Relaxed structures from a DFT study of Cr on W's site beside an adatom of H in free-standing monolayer 2H-WS2

They can include metastable forms and reference structures, such as a clean host or a free molecule. Learned potentials proposed many of the starting structures, and made any amorphous part.

A slab (CrHS72W35, charge -1), relaxed in r2SCAN+rVV10:
109
Lattice="19.0199 0 0 -9.5099 16.4717 0 0 0 19" pbc="T T F"
S -0.002 1.817 7.371
S 3.174 1.832 7.359
S 6.348 1.828 7.379
S 9.52 1.829 7.399
S 12.693 1.825 7.42
S 15.851 1.795 7.443
S -1.588 4.561 7.4
S 1.582 4.584 7.37
S 4.758 4.582 7.379
S 7.932 4.578 7.394
S 11.102 4.574 7.409
S 14.271 4.562 7.418
S -3.172 7.315 7.406
S -0.003 7.323 7.392
S 3.171 7.326 7.39
S 6.345 7.328 7.399
S 9.513 7.326 7.408
S 12.681 7.32 7.411
S -4.76 10.066 7.405
S -1.586 10.064 7.398
S 1.588 10.07 7.399
S 4.761 10.076 7.408
S 7.928 10.079 7.419
S 11.087 10.076 7.418
S -6.353 12.814 7.399
S -3.169 12.806 7.392
S 0.006 12.811 7.399
S 3.183 12.818 7.417
S 6.359 12.837 7.448
S 9.481 12.829 7.442
S -4.748 15.548 7.369
S -7.937 15.561 7.371
S -1.579 15.554 7.39
S 1.597 15.556 7.408
S 4.788 15.559 7.448
S 7.982 15.588 7.537
Cr 0.09 0.051 8.814
W 1.578 2.743 8.914
W 4.755 2.744 8.931
W 0.004 5.487 8.948
W 3.167 5.487 8.943
W -4.755 13.73 8.947
W -6.344 16.465 8.914
W -3.174 16.469 8.943
W -1.572 2.728 8.963
W 7.925 2.743 8.952
W 11.098 2.743 8.971
W 14.271 2.738 8.991
W -3.162 5.486 8.97
W 6.339 5.49 8.952
W 9.512 5.49 8.965
W 12.684 5.489 8.974
W -4.752 8.236 8.97
W -1.584 8.234 8.961
W 1.584 8.234 8.955
W 4.753 8.235 8.96
W 7.925 8.238 8.97
W 11.096 8.239 8.973
W -6.34 10.989 8.97
W -3.17 10.982 8.961
W -0.001 10.98 8.96
W 3.169 10.98 8.97
W 6.338 10.98 8.983
W 9.507 10.988 8.99
W -7.933 13.745 8.962
W -1.586 13.725 8.955
W 1.585 13.724 8.97
W 4.752 13.724 9.002
W -0.001 16.469 8.96
W 3.169 16.469 8.984
W 7.916 13.736 9.054
W 6.345 16.457 9.055
S 0.015 1.719 10.424
S -8.013 15.624 10.423
S 3.16 1.823 10.477
S 6.33 1.828 10.503
S 9.502 1.828 10.522
S 12.674 1.83 10.545
S -1.565 4.563 10.52
S 1.583 4.554 10.501
S 4.749 4.566 10.503
S 7.919 4.571 10.517
S 11.093 4.575 10.531
S 14.272 4.58 10.539
S -3.163 7.319 10.529
S 0.004 7.313 10.517
S 3.166 7.309 10.514
S 6.335 7.313 10.522
S 9.509 7.318 10.531
S 12.683 7.322 10.533
S -4.752 10.072 10.529
S -1.585 10.065 10.522
S 1.58 10.059 10.523
S 4.746 10.054 10.533
S 7.923 10.059 10.545
S 11.103 10.068 10.538
S -6.34 12.834 10.519
S -3.174 12.817 10.516
S -0.008 12.809 10.523
S 3.154 12.801 10.544
S -4.774 15.564 10.501
S -1.596 15.557 10.514
S 1.571 15.553 10.533
S 15.867 1.852 10.564
S 6.32 12.783 10.57
S 9.539 12.814 10.563
S 4.722 15.551 10.57
S 7.825 15.498 10.782
H 6.876 14.95 11.641

A slab (CrHS72W35, charge -1, net moment 4 μB), relaxed in r2SCAN+rVV10:
109
Lattice="19.0199 0 0 -9.5099 16.4717 0 0 0 19" pbc="T T F"
S -0.008 1.956 7.31
S -7.819 15.486 7.304
S 3.188 1.837 7.352
S 6.356 1.828 7.381
S 9.518 1.826 7.406
S 12.677 1.818 7.429
S 15.838 1.798 7.446
S -1.603 4.619 7.381
S 1.596 4.633 7.357
S 4.762 4.589 7.38
S 7.93 4.577 7.398
S 11.095 4.571 7.411
S 14.257 4.567 7.414
S -3.177 7.33 7.401
S -0.001 7.345 7.389
S 3.174 7.343 7.392
S 6.341 7.327 7.405
S 9.507 7.321 7.41
S 12.677 7.318 7.409
S -4.752 10.058 7.401
S -1.581 10.068 7.4
S 1.588 10.076 7.407
S 4.752 10.073 7.419
S 7.913 10.066 7.429
S 11.086 10.061 7.416
S -6.322 12.779 7.389
S -3.152 12.797 7.392
S 0.01 12.808 7.408
S 3.176 12.813 7.439
S 9.475 12.805 7.441
S -4.699 15.534 7.36
S -1.564 15.547 7.394
S 1.589 15.549 7.422
S 6.336 12.815 7.462
S 4.748 15.544 7.461
S 8.013 15.613 7.735
Cr 0.357 0.188 8.74
W 4.758 2.747 8.927
W -1.614 2.802 8.939
W 1.594 2.799 8.896
W 0.005 5.512 8.941
W 3.173 5.508 8.942
W -4.736 13.719 8.944
W 11.106 13.669 8.946
W -6.285 16.451 8.898
W -3.153 16.464 8.944
W 7.925 2.744 8.956
W 11.09 2.743 8.978
W 14.257 2.744 8.99
W -3.175 5.505 8.964
W 6.339 5.489 8.955
W 9.508 5.488 8.968
W 12.677 5.49 8.973
W -4.756 8.236 8.968
W -1.586 8.242 8.961
W 1.585 8.243 8.96
W 4.751 8.235 8.969
W 7.922 8.229 8.977
W 11.094 8.229 8.973
W -6.329 10.971 8.967
W -3.166 10.975 8.962
W -0.001 10.98 8.97
W 3.162 10.974 8.986
W 6.321 10.967 9.001
W 9.506 10.971 8.992
W -1.579 13.72 8.962
W 1.576 13.72 8.987
W 4.739 13.715 9.027
W -0.003 16.468 8.971
W 3.148 16.464 9.004
W 7.899 13.644 9.075
W 6.25 16.466 9.072
S -0.003 1.831 10.409
S -7.925 15.564 10.418
S 3.16 1.822 10.46
S 6.329 1.828 10.503
S 9.496 1.83 10.531
S -1.575 4.604 10.514
S 1.589 4.584 10.497
S 4.748 4.566 10.502
S 7.917 4.57 10.522
S 11.089 4.577 10.534
S 14.262 4.588 10.537
S -3.168 7.328 10.529
S 0.001 7.324 10.518
S 3.164 7.316 10.523
S 6.333 7.307 10.529
S 9.509 7.312 10.535
S 12.681 7.319 10.534
S -4.748 10.064 10.531
S -1.587 10.064 10.529
S 1.573 10.057 10.537
S 11.106 10.053 10.537
S -6.319 12.809 10.516
S -3.167 12.808 10.519
S -0.013 12.803 10.538
S -4.745 15.554 10.499
S -1.592 15.552 10.524
S 12.663 1.838 10.554
S 15.86 1.874 10.553
S 4.736 10.042 10.551
S 7.921 10.044 10.552
S 6.295 12.75 10.605
S 3.14 12.791 10.563
S 9.555 12.782 10.564
S 4.675 15.541 10.608
S 1.554 15.55 10.551
S 7.844 15.503 10.707
H 7.041 15.04 11.696

A slab (CrHS72W35, charge -1, net moment 2 μB), relaxed in HSE06:
109
Lattice="18.9535 0 0 -9.4768 16.4142 0 0 0 19" pbc="T T F"
S -7.798 15.45 7.744
S -0.021 1.815 7.82
S 3.162 1.829 7.792
S 6.329 1.825 7.796
S 9.48 1.827 7.815
S 12.627 1.825 7.844
S -1.595 4.544 7.833
S 1.572 4.562 7.806
S 4.738 4.568 7.804
S 7.898 4.57 7.812
S 11.053 4.567 7.826
S 14.206 4.562 7.842
S -3.16 7.288 7.827
S -0.002 7.288 7.821
S 3.159 7.3 7.816
S 6.32 7.309 7.82
S 9.474 7.309 7.826
S 12.631 7.302 7.829
S -4.733 10.023 7.821
S -1.571 10.021 7.818
S 1.588 10.031 7.823
S 4.745 10.046 7.834
S 11.048 10.044 7.834
S 7.898 10.053 7.845
S -6.303 12.746 7.817
S -3.139 12.75 7.805
S 0.015 12.759 7.818
S 3.177 12.777 7.85
S -4.683 15.481 7.779
S -1.557 15.494 7.803
S 1.587 15.499 7.827
S 15.755 1.81 7.878
S 6.333 12.803 7.882
S 9.442 12.799 7.868
S 4.748 15.512 7.873
S 7.95 15.58 8.051
Cr 0.28 0.022 9.234
W 4.743 2.735 9.35
W -6.255 16.393 9.328
W 9.476 -0.001 9.373
W 1.576 2.737 9.353
W 7.895 2.739 9.364
W 11.042 2.743 9.386
W 14.188 2.75 9.415
W 17.314 2.736 9.406
W -3.159 5.475 9.393
W -0.001 5.462 9.378
W 3.155 5.469 9.366
W 6.315 5.477 9.368
W 9.471 5.48 9.378
W 12.625 5.483 9.389
W -4.735 8.207 9.384
W -1.578 8.203 9.38
W 1.579 8.204 9.376
W 4.737 8.209 9.38
W 7.895 8.215 9.387
W 11.053 8.217 9.387
W -6.306 10.936 9.382
W -3.149 10.936 9.374
W 0.005 10.937 9.378
W 3.157 10.941 9.392
W 6.314 10.948 9.408
W 9.481 10.957 9.406
W -7.87 13.671 9.376
W -4.711 13.671 9.359
W -1.569 13.671 9.367
W 1.576 13.677 9.389
W 4.732 13.688 9.433
W -3.137 16.409 9.353
W 3.136 16.411 9.406
W 15.707 0.043 9.496
W 7.889 13.679 9.476
S -0.007 1.776 10.891
S 3.164 1.809 10.892
S 6.315 1.821 10.913
S 9.459 1.826 10.932
S 1.581 4.542 10.925
S 4.735 4.551 10.917
S 7.888 4.56 10.927
S 11.042 4.569 10.942
S -3.155 7.299 10.945
S 0.003 7.287 10.934
S 3.156 7.285 10.931
S 6.313 7.292 10.935
S 9.473 7.299 10.941
S 12.632 7.306 10.944
S -4.726 10.031 10.939
S -1.574 10.026 10.935
S 1.575 10.021 10.94
S 4.73 10.02 10.95
S 11.067 10.036 10.949
S -6.287 12.766 10.929
S -3.146 12.762 10.926
S -0.005 12.759 10.937
S -7.843 15.512 10.87
S -4.705 15.496 10.914
S -1.577 15.498 10.924
S 1.55 15.499 10.949
S 12.599 1.833 10.96
S 15.752 1.882 11.001
S -1.577 4.562 10.952
S 14.199 4.586 10.956
S 7.9 10.03 10.956
S 6.293 12.734 10.996
S 3.139 12.756 10.961
S 9.512 12.779 10.972
S 4.648 15.502 11.014
S 7.613 15.393 11.255
H 8.764 16.116 11.256

A slab (CrHS72W35, charge -1, net moment 4 μB), relaxed in HSE06:
109
Lattice="18.9535 0 0 -9.4768 16.4142 0 0 0 19" pbc="T T F"
S -0.011 1.957 7.323
S -7.795 15.43 7.311
S 3.182 1.832 7.363
S 6.336 1.823 7.394
S 9.486 1.821 7.418
S 12.634 1.813 7.44
S -1.597 4.615 7.388
S 1.593 4.617 7.369
S 4.747 4.575 7.391
S 7.904 4.562 7.41
S 11.058 4.556 7.424
S 14.208 4.553 7.425
S -3.166 7.309 7.413
S 0 7.322 7.4
S 3.164 7.319 7.402
S 6.321 7.302 7.416
S 9.476 7.295 7.422
S 12.634 7.293 7.421
S -4.736 10.026 7.414
S -1.576 10.036 7.412
S 1.583 10.043 7.418
S 4.737 10.039 7.428
S 7.887 10.029 7.44
S 11.051 10.024 7.429
S -6.306 12.737 7.404
S -3.144 12.755 7.406
S 0.01 12.766 7.419
S 3.167 12.769 7.448
S -4.685 15.482 7.373
S -1.559 15.494 7.407
S 1.583 15.496 7.434
S 15.788 1.793 7.462
S 9.444 12.749 7.452
S 6.32 12.772 7.469
S 4.727 15.489 7.466
S 7.974 15.558 7.71
Cr 0.354 0.175 8.749
W 4.744 2.74 8.935
W -1.598 2.811 8.944
W 1.597 2.788 8.902
W 0.004 5.497 8.947
W 3.163 5.492 8.949
W -6.262 16.403 8.907
W 7.9 2.736 8.964
W 11.053 2.734 8.986
W 14.208 2.738 8.996
W -3.164 5.49 8.971
W 6.319 5.471 8.963
W 9.476 5.469 8.976
W 12.635 5.472 8.981
W -4.739 8.21 8.976
W -1.579 8.216 8.968
W 1.581 8.216 8.967
W 4.735 8.208 8.975
W 7.895 8.199 8.984
W 11.057 8.199 8.981
W -6.305 10.935 8.976
W -3.154 10.939 8.971
W -0.001 10.944 8.977
W 3.153 10.936 8.991
W 6.3 10.93 9.005
W 9.475 10.926 8.999
W 11.057 13.617 8.958
W -4.723 13.674 8.954
W -1.574 13.674 8.97
W 1.572 13.673 8.993
W 4.726 13.669 9.03
W -3.143 16.408 8.952
W -0.003 16.412 8.979
W 3.138 16.408 9.01
W 7.885 13.59 9.078
W 6.224 16.396 9.072
S -0.008 1.833 10.413
S -7.899 15.515 10.431
S 3.153 1.818 10.464
S 6.309 1.824 10.506
S 9.465 1.825 10.534
S 15.812 1.866 10.546
S -1.569 4.598 10.519
S 1.585 4.569 10.498
S 4.733 4.553 10.505
S 7.891 4.555 10.525
S 11.052 4.562 10.538
S 14.215 4.573 10.54
S -3.156 7.306 10.532
S 0.003 7.302 10.52
S 3.155 7.293 10.524
S 6.312 7.283 10.532
S 9.477 7.287 10.538
S 12.638 7.294 10.538
S -4.73 10.031 10.536
S -1.58 10.031 10.532
S 1.569 10.024 10.538
S 11.07 10.016 10.541
S -6.301 12.767 10.521
S -3.158 12.766 10.523
S -0.012 12.761 10.541
S -4.73 15.503 10.503
S -1.586 15.5 10.527
S 12.622 1.833 10.556
S 4.722 10.009 10.551
S 7.892 10.008 10.553
S 3.133 12.747 10.563
S 6.279 12.707 10.603
S 9.524 12.727 10.57
S 1.55 15.497 10.553
S 4.659 15.483 10.61
S 7.823 15.444 10.692
H 7.03 14.989 11.689

A slab (CrHS72W35, charge -2, net moment 3 μB), relaxed in r2SCAN+rVV10:
109
Lattice="19.0199 0 0 -9.5099 16.4717 0 0 0 19" pbc="T T F"
S -0.01 1.913 7.343
S -7.858 15.505 7.343
S 3.176 1.833 7.374
S 6.35 1.825 7.393
S 9.517 1.826 7.414
S 12.679 1.821 7.438
S -1.599 4.593 7.406
S 1.587 4.618 7.376
S 4.757 4.585 7.393
S 7.929 4.577 7.409
S 11.097 4.572 7.423
S 14.262 4.57 7.431
S -3.173 7.324 7.417
S -0.004 7.336 7.405
S 3.171 7.338 7.404
S 6.341 7.327 7.414
S 9.509 7.323 7.423
S 12.679 7.319 7.424
S -4.753 10.06 7.417
S -1.582 10.067 7.412
S 1.587 10.074 7.414
S 4.755 10.075 7.425
S 7.918 10.068 7.438
S 11.09 10.064 7.431
S -6.331 12.789 7.406
S -3.158 12.799 7.405
S 0.009 12.808 7.414
S 3.18 12.816 7.44
S -4.717 15.535 7.376
S -1.569 15.547 7.404
S 1.594 15.55 7.425
S 15.83 1.808 7.453
S 6.344 12.823 7.455
S 9.481 12.804 7.453
S 4.768 15.553 7.455
S 8.018 15.609 7.659
Cr 0.296 0.171 8.801
W 4.754 2.744 8.941
W 1.59 2.79 8.922
W -6.298 16.452 8.922
W 7.923 2.741 8.965
W 11.089 2.743 8.986
W 14.258 2.746 9.003
W 17.395 2.774 8.97
W -3.166 5.501 8.982
W 0.002 5.504 8.96
W 3.167 5.504 8.955
W 6.337 5.49 8.965
W 9.508 5.488 8.979
W 12.677 5.492 8.987
W -4.753 8.236 8.983
W -1.585 8.241 8.975
W 1.583 8.243 8.97
W 4.751 8.236 8.977
W 7.921 8.231 8.986
W 11.096 8.231 8.987
W -6.328 10.978 8.982
W -3.165 10.977 8.975
W 0 10.98 8.977
W 3.164 10.977 8.989
W 6.324 10.978 9.004
W 9.508 10.973 9.003
W -4.742 13.72 8.96
W -1.579 13.72 8.97
W 1.579 13.722 8.989
W 4.75 13.723 9.021
W 11.1 13.676 8.97
W -3.16 16.461 8.955
W -0.001 16.466 8.976
W 3.16 16.458 9.004
W 15.78 0.018 9.065
W 7.907 13.655 9.065
S 0.008 1.82 10.458
S 3.16 1.823 10.479
S 6.328 1.826 10.513
S 9.497 1.827 10.537
S -1.574 4.589 10.536
S 1.586 4.58 10.516
S 4.746 4.566 10.513
S 7.915 4.569 10.53
S 11.089 4.575 10.545
S -3.165 7.326 10.544
S 0.002 7.323 10.531
S 3.164 7.317 10.53
S 6.331 7.31 10.537
S 9.507 7.314 10.545
S 12.682 7.321 10.547
S -4.747 10.066 10.544
S -1.584 10.066 10.539
S 1.577 10.06 10.543
S -6.322 12.813 10.536
S -3.166 12.81 10.531
S -0.008 12.806 10.543
S -7.93 15.567 10.458
S -4.75 15.554 10.516
S -1.59 15.552 10.53
S 12.663 1.831 10.558
S 15.847 1.871 10.573
S 14.263 4.589 10.55
S 4.74 10.05 10.552
S 7.918 10.049 10.558
S 11.107 10.056 10.55
S 3.15 12.799 10.56
S 6.305 12.768 10.601
S 9.544 12.787 10.573
S 4.7 15.547 10.601
S 1.564 15.55 10.552
S 7.872 15.525 10.692
H 7.041 15.045 11.657

A slab (CrHS72W35, charge -2, net moment 3 μB), relaxed in r2SCAN+rVV10:
109
Lattice="19.0199 0 0 -9.5099 16.4717 0 0 0 19" pbc="T T F"
S 3.179 1.834 7.781
S 6.353 1.826 7.799
S 9.52 1.826 7.821
S -0.01 1.918 7.75
S -1.6 4.59 7.816
S 1.588 4.619 7.782
S 4.759 4.587 7.799
S 7.931 4.578 7.815
S 11.099 4.572 7.831
S 14.263 4.568 7.84
S -3.173 7.323 7.824
S -0.004 7.336 7.812
S 3.172 7.34 7.81
S 6.342 7.33 7.821
S 9.51 7.325 7.831
S 12.68 7.32 7.832
S -4.754 10.06 7.824
S -1.582 10.067 7.819
S 1.589 10.076 7.822
S 4.755 10.078 7.835
S 11.088 10.067 7.84
S -6.334 12.789 7.816
S -3.158 12.799 7.812
S 0.011 12.808 7.822
S -7.853 15.503 7.75
S -4.715 15.536 7.783
S -1.567 15.547 7.81
S 1.597 15.549 7.835
S 12.683 1.82 7.85
S 15.832 1.797 7.875
S 7.918 10.073 7.85
S 3.185 12.819 7.857
S 6.347 12.83 7.879
S 9.473 12.811 7.875
S 4.775 15.552 7.879
S 8.019 15.61 8.099
Cr 0.308 0.177 9.196
W 4.757 2.745 9.348
W 1.594 2.792 9.329
W -6.294 16.454 9.329
W 7.925 2.742 9.371
W 11.091 2.743 9.395
W 14.259 2.747 9.417
W 17.395 2.775 9.384
W -3.166 5.501 9.391
W 0.003 5.504 9.368
W 3.169 5.505 9.361
W 6.338 5.491 9.371
W 9.509 5.489 9.385
W 12.678 5.492 9.395
W -4.752 8.237 9.39
W -1.585 8.241 9.382
W 1.584 8.243 9.377
W 4.751 8.237 9.384
W 7.922 8.232 9.395
W 11.096 8.232 9.395
W -6.328 10.978 9.391
W -3.165 10.977 9.382
W 0 10.98 9.385
W 3.164 10.976 9.4
W 6.322 10.978 9.418
W 9.509 10.974 9.417
W -4.741 13.721 9.368
W -1.579 13.72 9.377
W 1.578 13.722 9.4
W 4.751 13.723 9.445
W 11.101 13.676 9.384
W -3.157 16.462 9.361
W 0 16.466 9.384
W 3.159 16.456 9.418
W 15.779 0.017 9.499
W 7.905 13.656 9.499
S 0.01 1.836 10.874
S 3.165 1.826 10.887
S 6.331 1.827 10.919
S 9.497 1.828 10.944
S -1.574 4.593 10.946
S 1.59 4.582 10.922
S 4.749 4.568 10.919
S 7.917 4.57 10.936
S 0.002 7.324 10.938
S 3.165 7.317 10.937
S 6.332 7.309 10.944
S -1.584 10.066 10.946
S -6.319 12.811 10.947
S -3.166 12.81 10.938
S -7.914 15.561 10.874
S -4.746 15.556 10.922
S -1.59 15.552 10.937
S 12.661 1.833 10.97
S 15.845 1.874 10.993
S 11.089 4.576 10.952
S 14.263 4.591 10.961
S -3.164 7.328 10.952
S 9.508 7.314 10.952
S 12.683 7.321 10.954
S 4.738 10.046 10.963
S 7.919 10.047 10.97
S -4.745 10.066 10.952
S 1.575 10.059 10.952
S 11.109 10.055 10.961
S -0.01 12.805 10.952
S 3.146 12.796 10.975
S 6.296 12.753 11.029
S 9.546 12.784 10.993
S 1.56 15.55 10.963
S 4.683 15.546 11.029
S 7.691 15.421 11.25
H 8.874 16.103 11.156

A slab (CrHS72W35, net moment 1 μB), relaxed in HSE06:
109
Lattice="18.9535 0 0 -9.4768 16.4142 0 0 0 19" pbc="T T F"
S 0 1.848 7.359
S 3.17 1.83 7.358
S 6.33 1.826 7.373
S 9.487 1.826 7.39
S 12.645 1.823 7.412
S 15.792 1.795 7.438
S -1.585 4.559 7.395
S 1.582 4.583 7.365
S 4.746 4.569 7.373
S 7.906 4.565 7.386
S 11.062 4.56 7.399
S 14.217 4.553 7.407
S -3.161 7.294 7.396
S -0.001 7.302 7.384
S 3.163 7.305 7.382
S 6.325 7.303 7.39
S 9.481 7.3 7.399
S 12.636 7.296 7.401
S -4.74 10.03 7.396
S -1.578 10.032 7.389
S 1.584 10.037 7.39
S 4.744 10.038 7.399
S 7.901 10.039 7.412
S 11.051 10.036 7.407
S -6.322 12.762 7.395
S -3.154 12.762 7.384
S 0.007 12.768 7.39
S 3.169 12.773 7.409
S 6.328 12.779 7.436
S 9.45 12.779 7.437
S -7.877 15.491 7.359
S -4.717 15.493 7.365
S -1.569 15.501 7.382
S 1.588 15.504 7.399
S 4.754 15.505 7.436
S 7.944 15.53 7.561
Cr 0.141 0.081 8.821
W 6.324 0.001 8.932
W 9.477 0.002 8.948
W 4.745 2.739 8.923
W 7.9 2.738 8.94
W 1.588 2.755 8.91
W 0.006 5.477 8.939
W 3.163 5.476 8.932
W 6.321 5.473 8.94
W -1.578 8.209 8.948
W 1.581 8.209 8.943
W 4.74 8.207 8.948
W -3.156 10.944 8.948
W 0.001 10.944 8.948
W -4.731 13.681 8.939
W -1.577 13.679 8.943
W -6.297 16.412 8.91
W 12.627 0.001 8.973
W 15.763 0 9.035
W -1.578 2.739 8.959
W 11.057 2.738 8.959
W 14.217 2.738 8.977
W -3.157 5.474 8.958
W 9.479 5.473 8.952
W 12.638 5.473 8.96
W -4.736 8.209 8.956
W 7.899 8.207 8.958
W 11.058 8.208 8.96
W -6.314 10.943 8.958
W 3.158 10.941 8.957
W 6.315 10.935 8.973
W 9.48 10.943 8.977
W -7.894 13.679 8.959
W 1.578 13.678 8.957
W 4.732 13.675 8.988
W 7.881 13.651 9.035
S 0.018 1.782 10.434
S -7.925 15.539 10.434
S 3.159 1.824 10.468
S 6.314 1.826 10.489
S 9.469 1.825 10.507
S 12.626 1.831 10.528
S 15.803 1.852 10.546
S -1.565 4.568 10.508
S 1.586 4.557 10.489
S 4.738 4.556 10.49
S 7.894 4.558 10.502
S 11.054 4.562 10.515
S 14.218 4.571 10.523
S -3.153 7.3 10.513
S 0.005 7.295 10.502
S 3.158 7.29 10.499
S 6.315 7.288 10.507
S 9.478 7.292 10.515
S 12.639 7.298 10.517
S -4.731 10.034 10.513
S -1.577 10.032 10.506
S 1.575 10.026 10.508
S 4.728 10.016 10.517
S 7.898 10.019 10.528
S 11.068 10.027 10.523
S -6.303 12.775 10.508
S -3.156 12.771 10.502
S -0.006 12.765 10.508
S 3.141 12.756 10.526
S 9.505 12.76 10.546
S -4.737 15.51 10.489
S -1.584 15.504 10.499
S 1.561 15.501 10.517
S 6.287 12.725 10.555
S 4.687 15.496 10.555
S 7.801 15.447 10.72
H 6.94 14.95 11.642

A slab (CrHS72W35, net moment 1 μB), relaxed in HSE06:
109
Lattice="18.9535 0 0 -9.4768 16.4142 0 0 0 19" pbc="T T F"
S -0.016 1.75 7.428
S 3.151 1.813 7.371
S 6.315 1.822 7.359
S 9.469 1.827 7.359
S 12.617 1.83 7.365
S 15.756 1.861 7.358
S 1.57 4.55 7.357
S -1.584 4.553 7.359
S 4.733 4.555 7.36
S 7.891 4.562 7.358
S 11.047 4.566 7.359
S 14.202 4.576 7.363
S -3.158 7.294 7.357
S 0 7.29 7.359
S 3.158 7.291 7.358
S 6.315 7.297 7.357
S 9.472 7.301 7.359
S 12.632 7.302 7.359
S -4.73 10.027 7.357
S -1.572 10.027 7.357
S 1.584 10.03 7.356
S 4.741 10.033 7.36
S 7.899 10.039 7.365
S 11.059 10.034 7.36
S -6.296 12.757 7.363
S -3.145 12.76 7.357
S 0.008 12.765 7.357
S 3.166 12.773 7.364
S 6.319 12.774 7.357
S 9.487 12.774 7.367
S -7.856 15.494 7.386
S -4.713 15.492 7.36
S -1.571 15.5 7.358
S 1.576 15.505 7.358
S 4.729 15.514 7.351
S 7.974 15.572 7.496
W 9.477 0.001 8.917
W 15.707 0.077 8.929
W 1.571 2.741 8.922
W 4.737 2.731 8.92
W 7.891 2.737 8.917
W 11.041 2.744 8.919
W 17.312 2.745 8.929
W 14.189 2.757 8.925
W -3.16 5.478 8.92
W -0.002 5.465 8.918
W 3.153 5.466 8.916
W 6.312 5.473 8.916
W 9.469 5.477 8.917
W 12.623 5.483 8.918
W -4.736 8.207 8.917
W -1.578 8.205 8.916
W 1.58 8.206 8.915
W 4.738 8.206 8.916
W 7.893 8.21 8.918
W 11.053 8.212 8.917
W -6.307 10.934 8.919
W -3.149 10.938 8.916
W 0.007 10.94 8.915
W 3.161 10.943 8.917
W 6.315 10.949 8.922
W 9.487 10.946 8.923
W 7.894 13.636 8.924
W -7.864 13.669 8.928
W -4.715 13.669 8.921
W -1.57 13.675 8.917
W 1.58 13.682 8.917
W 4.746 13.691 8.922
Cr -9.294 16.379 8.938
W -6.281 16.392 8.93
W -3.145 16.413 8.919
W 3.146 16.412 8.922
S 7.962 15.576 10.304
S -0.002 1.768 10.428
S 3.156 1.821 10.477
S 6.318 1.824 10.478
S 9.467 1.827 10.476
S 12.61 1.831 10.479
S 15.75 1.873 10.501
S -1.584 4.565 10.486
S 1.573 4.557 10.48
S 4.734 4.558 10.474
S 7.89 4.563 10.474
S 11.045 4.568 10.477
S 14.2 4.583 10.479
S -3.157 7.298 10.477
S 0.001 7.293 10.473
S 3.157 7.292 10.473
S 6.314 7.296 10.475
S 9.472 7.299 10.475
S 12.632 7.303 10.476
S -4.728 10.026 10.476
S -1.571 10.027 10.474
S 1.583 10.029 10.474
S 4.736 10.029 10.475
S 7.898 10.032 10.476
S 11.063 10.029 10.479
S -6.289 12.75 10.482
S -3.141 12.757 10.478
S 0.007 12.763 10.475
S 3.161 12.769 10.472
S 6.31 12.767 10.489
S 9.491 12.764 10.484
S -7.836 15.478 10.486
S -4.702 15.49 10.486
S -1.57 15.498 10.477
S 1.571 15.502 10.479
S 4.716 15.509 10.496
H 7.878 15.492 11.649

A slab (CrHS72W35, charge -1, net moment 2 μB), relaxed in HSE06:
109
Lattice="18.9535 0 0 -9.4768 16.4142 0 0 0 19" pbc="T T F"
S -7.794 15.449 7.341
S -0.017 1.818 7.413
S 3.163 1.829 7.392
S 6.33 1.826 7.4
S 9.481 1.828 7.42
S 12.626 1.826 7.445
S -1.592 4.548 7.43
S 1.573 4.566 7.404
S 4.74 4.569 7.406
S 7.9 4.57 7.417
S 11.054 4.567 7.431
S 14.206 4.565 7.443
S -3.159 7.29 7.429
S -0.001 7.291 7.422
S 3.161 7.3 7.418
S 6.321 7.308 7.423
S 9.476 7.308 7.431
S 12.633 7.303 7.433
S -4.731 10.023 7.425
S -1.571 10.023 7.421
S 1.588 10.031 7.424
S 4.746 10.043 7.434
S 7.9 10.05 7.444
S 11.051 10.043 7.436
S -6.3 12.746 7.419
S -3.137 12.751 7.409
S 0.015 12.76 7.42
S 3.173 12.775 7.443
S -4.68 15.481 7.381
S -1.555 15.495 7.408
S 1.587 15.501 7.429
S 15.755 1.819 7.467
S 6.331 12.796 7.469
S 9.451 12.793 7.462
S 4.744 15.514 7.463
S 7.959 15.582 7.631
Cr 0.284 0.028 8.837
W -6.256 16.39 8.928
W 9.478 0 8.977
W 1.573 2.741 8.95
W 4.744 2.735 8.951
W 7.895 2.739 8.969
W 11.044 2.743 8.99
W 14.19 2.75 9.012
W 17.318 2.735 8.998
W -3.157 5.475 8.993
W 0.001 5.465 8.977
W 3.156 5.47 8.967
W 6.316 5.477 8.972
W 9.472 5.48 8.983
W 12.627 5.483 8.993
W -4.734 8.208 8.988
W -1.577 8.204 8.983
W 1.581 8.205 8.978
W 4.738 8.209 8.982
W 7.896 8.215 8.99
W 11.055 8.217 8.991
W -6.305 10.938 8.986
W -3.147 10.937 8.978
W 0.006 10.938 8.98
W 3.159 10.942 8.991
W 6.316 10.948 9.004
W 9.481 10.957 9.005
W -7.869 13.673 8.975
W -4.709 13.672 8.962
W -1.567 13.672 8.971
W 1.579 13.677 8.989
W 4.732 13.686 9.02
W -3.136 16.409 8.957
W 3.14 16.412 9.006
W 15.714 0.043 9.075
W 7.886 13.678 9.057
S -0.004 1.756 10.473
S 3.16 1.809 10.49
S 6.314 1.822 10.516
S 9.461 1.826 10.536
S 1.58 4.542 10.525
S -1.573 4.558 10.549
S 4.735 4.55 10.519
S 7.889 4.561 10.531
S 11.044 4.569 10.546
S -3.153 7.298 10.547
S 0.004 7.288 10.536
S 3.157 7.286 10.533
S 6.313 7.293 10.538
S 9.474 7.3 10.545
S 12.634 7.306 10.548
S -4.725 10.032 10.544
S -1.572 10.027 10.539
S 1.579 10.023 10.541
S 4.732 10.022 10.549
S -6.288 12.769 10.531
S -3.144 12.763 10.53
S -0.001 12.761 10.539
S -7.85 15.52 10.468
S -4.706 15.498 10.516
S -1.576 15.499 10.528
S 1.557 15.499 10.55
S 12.604 1.833 10.561
S 15.76 1.879 10.591
S 14.203 4.584 10.556
S 7.901 10.032 10.557
S 11.067 10.038 10.551
S 6.298 12.746 10.582
S 3.144 12.759 10.557
S 9.511 12.783 10.564
S 4.67 15.502 10.599
S 7.804 15.499 10.719
H 6.979 14.979 11.659
